Relaxed structures: F-43m ZnTe(110) on P42/nmc ZrO2(100)

3 cells of ZnTe(110) on 4 of ZrO2(100), with [1-1-2] along [010]; the film is strained by −1.3% and −3.5% in the plane and +2.0% along its normal. The learned potential PET-MAD placed the film on the substrate, for up to three pairs of terminations. DFT then relaxed up to 6 Å on each side of the interface, with the rest of the substrate held and the rest of the film rigid, and the same atoms of each slab alone.

The interface (88 O, 27 Te, 27 Zn and 44 Zr atoms), relaxed in r2SCAN+rVV10:
186
Lattice="7.1917 0 0 0 10.4024 0 0 0 51.84" pbc="T T F"
O 1.797 0.977 6.694
O 5.393 0.977 6.694
O 1.797 3.429 6.749
O 5.393 3.429 6.749
O 1.797 6.178 6.694
O 5.393 6.178 6.694
O 1.797 8.63 6.749
O 5.393 8.63 6.749
Zr 0 2.107 7.034
Zr 3.595 2.107 7.034
Zr 0 7.309 7.034
Zr 3.595 7.309 7.034
Zr 1.799 4.759 8.299
Zr 5.394 4.759 8.299
Zr 1.799 9.96 8.299
Zr 5.394 9.96 8.299
O 0.001 0.749 8.553
O 3.597 0.749 8.553
O 3.594 3.389 8.586
O 7.19 3.389 8.586
O 0.001 5.95 8.553
O 3.597 5.95 8.553
O 3.594 8.59 8.586
O 7.19 8.59 8.586
O 1.795 4.185 10.363
O 5.391 4.185 10.363
O 1.795 9.386 10.363
O 5.391 9.386 10.363
O 1.799 1.598 10.518
O 5.394 1.598 10.518
Zr 0.003 2.546 10.521
Zr 3.599 2.546 10.521
O 1.799 6.799 10.518
O 5.394 6.799 10.518
Zr 0.003 7.747 10.521
Zr 3.599 7.747 10.521
Zr 1.798 0 12.205
Zr 5.394 0 12.205
O 0 1.041 12.205
O 3.596 1.041 12.205
O 0 3.642 12.205
O 3.596 3.642 12.205
Zr 1.798 5.201 12.205
Zr 5.394 5.201 12.205
O 0 6.242 12.205
O 3.596 6.242 12.205
O 0 8.843 12.205
O 3.596 8.843 12.205
O 1.798 1.56 14.003
O 5.394 1.56 14.003
Zr 0 2.601 14.003
Zr 3.596 2.601 14.003
O 1.798 4.16 14.003
O 5.394 4.16 14.003
O 1.798 6.761 14.003
O 5.394 6.761 14.003
Zr 0 7.802 14.003
Zr 3.596 7.802 14.003
O 1.798 9.361 14.003
O 5.394 9.361 14.003
Zr 1.798 0 15.801
Zr 5.394 0 15.801
O 0 1.041 15.801
O 3.596 1.041 15.801
O 0 3.642 15.801
O 3.596 3.642 15.801
Zr 1.798 5.201 15.801
Zr 5.394 5.201 15.801
O 0 6.242 15.801
O 3.596 6.242 15.801
O 0 8.843 15.801
O 3.596 8.843 15.801
O 1.798 1.56 17.599
O 5.394 1.56 17.599
Zr 0 2.601 17.599
Zr 3.596 2.601 17.599
O 1.798 4.16 17.599
O 5.394 4.16 17.599
O 1.798 6.761 17.599
O 5.394 6.761 17.599
Zr 0 7.802 17.599
Zr 3.596 7.802 17.599
O 1.798 9.361 17.599
O 5.394 9.361 17.599
Zr 1.798 0 19.397
Zr 5.394 0 19.397
O 0 1.041 19.397
O 3.596 1.041 19.397
O 0 3.642 19.397
O 3.596 3.642 19.397
Zr 1.798 5.201 19.397
Zr 5.394 5.201 19.397
O 0 6.242 19.397
O 3.596 6.242 19.397
O 0 8.843 19.397
O 3.596 8.843 19.397
O 5.391 6.816 21.047
O 1.819 1.568 21.132
Zr 3.599 7.725 21.088
Zr 7.162 7.762 21.117
Zr 0.018 2.563 21.156
Zr 3.63 2.664 21.203
O 5.322 4.228 21.207
O 1.789 6.733 21.168
O 1.753 9.303 21.166
O 5.441 9.425 21.189
O 5.381 1.579 21.31
O 1.868 4.144 21.25
O 7.073 3.604 22.946
O 3.637 8.822 22.855
O 3.638 6.19 22.978
O 7.155 6.186 22.971
O 7.117 8.801 22.974
Zr 1.748 10.109 23.022
O 0.157 0.991 23.131
Zr 1.791 5.113 23.117
O 3.837 3.555 23.168
Zr 5.374 10.296 23.169
O 3.322 0.979 23.266
Zr 5.43 4.982 23.324
O 5.353 1.537 24.454
O 1.803 3.663 24.545
Zr 3.603 7.671 24.497
Zr 7.176 7.613 24.599
Zr 0.017 2.465 24.664
O 1.774 6.524 24.705
O 1.873 9.013 24.69
Zr 3.423 2.299 24.802
O 5.385 6.552 24.809
O 5.277 9.079 24.783
O 5.882 4.007 25.192
O 1.636 1.431 25.619
Zn 5.488 4.123 27.17
Zn 0.861 0.684 27.256
Te 3.051 5.004 27.287
Te 5.37 1.477 27.4
Te 0.566 8.489 27.467
Zn 2.798 7.405 28.078
Te 6.7 4.993 29.436
Te 1.876 1.582 29.536
Zn 2.004 4.2 29.552
Zn 4.362 0.831 29.684
Zn 6.696 7.575 29.667
Te 4.309 8.582 29.741
Zn 5.592 4.228 31.718
Zn 0.772 0.72 31.765
Te 5.527 1.617 31.849
Te 3.107 5.02 31.785
Te 0.687 8.507 31.806
Zn 3.118 7.617 31.858
Zn 4.348 0.711 33.99
Te 1.901 1.573 33.99
Zn 1.95 4.179 33.99
Te 6.696 5.041 33.99
Zn 6.745 7.646 33.99
Te 4.298 8.508 33.99
Zn 0.752 0.711 36.185
Te 5.497 1.573 36.185
Zn 5.546 4.179 36.185
Te 3.1 5.041 36.185
Zn 3.149 7.646 36.185
Te 0.703 8.508 36.185
Zn 4.348 0.711 38.38
Te 1.901 1.573 38.38
Zn 1.95 4.179 38.38
Te 6.696 5.041 38.38
Zn 6.745 7.646 38.38
Te 4.298 8.508 38.38
Zn 0.743 0.706 40.539
Zn 5.538 4.173 40.539
Zn 3.141 7.64 40.539
Te 5.482 1.561 40.592
Te 3.085 5.029 40.592
Te 0.688 8.496 40.592
Te 1.912 1.578 42.719
Te 6.707 5.046 42.719
Te 4.31 8.513 42.719
Zn 4.374 0.731 42.861
Zn 1.977 4.198 42.861
Zn 6.771 7.665 42.861
Zn 0.368 0.427 44.419
Zn 5.163 3.894 44.419
Zn 2.766 7.362 44.419
Te 5.355 1.462 45.178
Te 2.957 4.929 45.178
Te 0.56 8.397 45.178

The strained slab of F-43m ZnTe(110) alone (27 Te and 27 Zn atoms), relaxed in r2SCAN+rVV10:
54
Lattice="7.1917 0 0 0 10.4024 0 0 0 32" pbc="T T F"
Te 5.358 1.457 7.005
Te 2.959 4.924 7.006
Te 0.562 8.391 7.009
Zn 0.373 0.421 7.767
Zn 5.166 3.891 7.765
Zn 2.77 7.357 7.768
Zn 4.378 0.723 9.325
Zn 1.98 4.19 9.326
Zn 6.775 7.658 9.327
Te 1.914 1.568 9.469
Te 6.708 5.037 9.469
Te 4.312 8.503 9.47
Zn 0.75 0.696 11.649
Te 5.489 1.552 11.591
Zn 5.543 4.163 11.65
Te 3.091 5.02 11.591
Zn 3.147 7.631 11.649
Te 0.695 8.488 11.593
Zn 4.359 0.706 13.807
Te 1.913 1.568 13.807
Zn 1.962 4.173 13.807
Te 6.707 5.035 13.807
Zn 6.756 7.641 13.807
Te 4.31 8.502 13.807
Zn 0.763 0.706 16.002
Te 5.509 1.568 16.002
Zn 5.558 4.173 16.002
Te 3.111 5.035 16.002
Zn 3.161 7.641 16.002
Te 0.714 8.502 16.002
Zn 4.359 0.706 18.197
Te 1.913 1.568 18.197
Zn 1.962 4.173 18.197
Te 6.707 5.035 18.197
Zn 6.756 7.641 18.197
Te 4.31 8.502 18.197
Zn 0.755 0.7 20.356
Te 5.494 1.556 20.409
Zn 5.549 4.167 20.356
Te 3.097 5.023 20.409
Zn 3.152 7.635 20.356
Te 0.699 8.491 20.409
Te 1.924 1.573 22.536
Te 6.718 5.04 22.536
Te 4.321 8.507 22.536
Zn 4.386 0.725 22.678
Zn 1.988 4.192 22.678
Zn 6.783 7.66 22.678
Zn 0.38 0.421 24.237
Zn 5.175 3.889 24.237
Zn 2.777 7.356 24.237
Te 5.366 1.456 24.995
Te 2.969 4.923 24.995
Te 0.572 8.391 24.995
